Relaxed crystal structures

PbBi2Po4 (R-3m), relaxed in r2SCAN+rVV10:
{"group": "R-3m", "cell": {"a": 4.545, "c": 42.817}, "sites": [["Pb", "3a", 0, 0, 0], ["Bi", "6c", 0, 0, 0.4276], ["Po", "6c", 0, 0, 0.1353], ["Po", "6c", 0, 0, 0.2871]]}

PbBi2Po2Te2 (R-3m), relaxed in r2SCAN+rVV10:
{"group": "R-3m", "cell": {"a": 4.495, "c": 42.531}, "sites": [["Pb", "3a", 0, 0, 0], ["Bi", "6c", 0, 0, 0.4253], ["Po", "6c", 0, 0, 0.1337], ["Te", "6c", 0, 0, 0.2883]]}

SnBi2Po2Te2 (R-3m), relaxed in r2SCAN+rVV10:
{"group": "R-3m", "cell": {"a": 4.465, "c": 42.168}, "sites": [["Sn", "3a", 0, 0, 0], ["Bi", "6c", 0, 0, 0.4243], ["Po", "6c", 0, 0, 0.1336], ["Te", "6c", 0, 0, 0.2903]]}
